Relaxed structures: I41/amd Sn(100) on P-3m1 Ag2F(01-11)

4 cells of Sn(100) on 4 of Ag2F(01-11), with [010] along [2-1-10]; the film is strained by +1.8% and −1.6% in the plane and −0.2% along its normal. The learned potential PET-MAD placed the film on the substrate, for up to three pairs of terminations. DFT then relaxed up to 6 Å on each side of the interface, with the rest of the substrate held and the rest of the film rigid, and the same atoms of each slab alone.

The interface (Ag40F20Sn32), relaxed in r2SCAN+rVV10:
92
Lattice="-5.9396 0 0 0 -12.5322 0 0 0 34.56" pbc="T T F"
F -5.935 -8.383 6.978
F -2.966 -8.383 6.978
F -4.45 -2.117 6.978
F -1.481 -2.117 6.978
Ag -4.455 -6.448 7.126
Ag -1.485 -6.448 7.126
Ag -2.97 -0.182 7.126
Ag 0 -0.182 7.126
Ag -4.461 -10.301 7.202
Ag -1.491 -10.301 7.202
Ag -2.976 -4.035 7.202
Ag -0.006 -4.035 7.202
Ag -2.969 -7.429 9.439
Ag 0 -7.429 9.439
Ag -4.454 -1.163 9.439
Ag -1.485 -1.163 9.439
F -4.45 -9.329 9.526
F -1.48 -9.329 9.526
F -5.935 -3.062 9.526
F -2.965 -3.062 9.526
Ag -2.976 -11.294 9.56
Ag -0.006 -11.294 9.56
Ag -4.461 -5.028 9.56
Ag -1.491 -5.028 9.56
F -2.97 -10.421 11.85
F 0 -10.421 11.85
Ag -4.455 -8.47 11.787
Ag -1.485 -8.47 11.787
F -4.455 -4.155 11.85
F -1.485 -4.155 11.85
Ag -2.97 -2.204 11.787
Ag 0 -2.204 11.787
Ag -4.455 -12.371 11.912
Ag -1.485 -12.371 11.912
Ag -2.97 -6.105 11.912
Ag 0 -6.105 11.912
Ag -5.934 -9.494 14.101
Ag -2.963 -9.495 14.1
Ag -4.449 -3.254 14.143
Ag -1.48 -3.251 14.142
F -4.45 -11.454 14.161
F -1.478 -11.453 14.167
Ag -5.934 -0.892 14.223
Ag -2.965 -0.892 14.223
Ag -4.448 -7.151 14.297
Ag -1.478 -7.151 14.295
F -5.929 -5.223 14.254
F -2.966 -5.223 14.254
Ag -4.441 -10.616 16.411
Ag -1.472 -10.618 16.422
F -5.923 -12.469 16.47
F -2.956 -12.47 16.471
Ag -5.939 -4.197 16.504
Ag -2.95 -4.196 16.506
Ag -5.921 -8.276 16.619
Ag -2.959 -8.275 16.616
Ag -4.446 -1.86 16.624
Ag -1.475 -1.853 16.628
F -1.475 -6.165 16.722
F -4.441 -6.138 16.768
Sn -4.4 -9.577 19.046
Sn -1.441 -6.497 19.014
Sn -4.411 -6.445 19.039
Sn -1.431 -9.624 19.072
Sn -1.427 -3.39 19.103
Sn -4.397 -3.337 19.109
Sn -4.39 -0.167 19.229
Sn -1.42 -0.244 19.257
Sn -4.399 -8.172 21.858
Sn -1.429 -8.03 21.869
Sn -1.426 -4.91 21.928
Sn -4.388 -1.904 21.931
Sn -4.391 -11.297 22.003
Sn -1.421 -11.16 21.987
Sn -4.396 -5.039 21.971
Sn -1.418 -1.775 21.984
Sn -1.427 -9.796 24.847
Sn -4.394 -9.455 24.846
Sn -1.427 -6.662 24.847
Sn -4.394 -6.322 24.846
Sn -1.427 -3.53 24.847
Sn -4.394 -3.189 24.846
Sn -1.427 -0.396 24.847
Sn -4.394 -0.056 24.846
Sn -4.4 -11.227 27.592
Sn -1.434 -11.168 27.591
Sn -4.4 -8.094 27.592
Sn -1.434 -8.035 27.591
Sn -4.4 -4.961 27.592
Sn -1.434 -4.902 27.591
Sn -4.4 -1.828 27.592
Sn -1.434 -1.769 27.591

The strained slab of I41/amd Sn(100) alone (Sn32), relaxed in r2SCAN+rVV10:
32
Lattice="-5.9396 0 0 0 -12.5322 0 0 0 21.6" pbc="T T F"
Sn -4.392 -9.697 6.584
Sn -1.423 -9.7 6.583
Sn -4.391 -6.565 6.586
Sn -1.423 -6.566 6.585
Sn -4.392 -3.432 6.586
Sn -1.421 -3.433 6.585
Sn -4.393 -0.298 6.585
Sn -1.423 -0.3 6.583
Sn -4.385 -11.333 9.313
Sn -1.416 -11.199 9.312
Sn -4.387 -8.2 9.313
Sn -1.417 -8.066 9.312
Sn -4.385 -5.067 9.314
Sn -1.416 -4.933 9.313
Sn -4.385 -1.935 9.315
Sn -1.416 -1.8 9.311
Sn -1.421 -9.877 12.272
Sn -4.388 -9.537 12.271
Sn -1.421 -6.744 12.272
Sn -4.388 -6.404 12.271
Sn -1.421 -3.611 12.272
Sn -4.388 -3.271 12.271
Sn -1.421 -0.478 12.272
Sn -4.388 -0.138 12.271
Sn -4.394 -11.309 15.017
Sn -1.429 -11.25 15.016
Sn -4.394 -8.176 15.017
Sn -1.429 -8.117 15.016
Sn -4.394 -5.043 15.017
Sn -1.429 -4.984 15.016
Sn -4.394 -1.91 15.017
Sn -1.429 -1.851 15.016
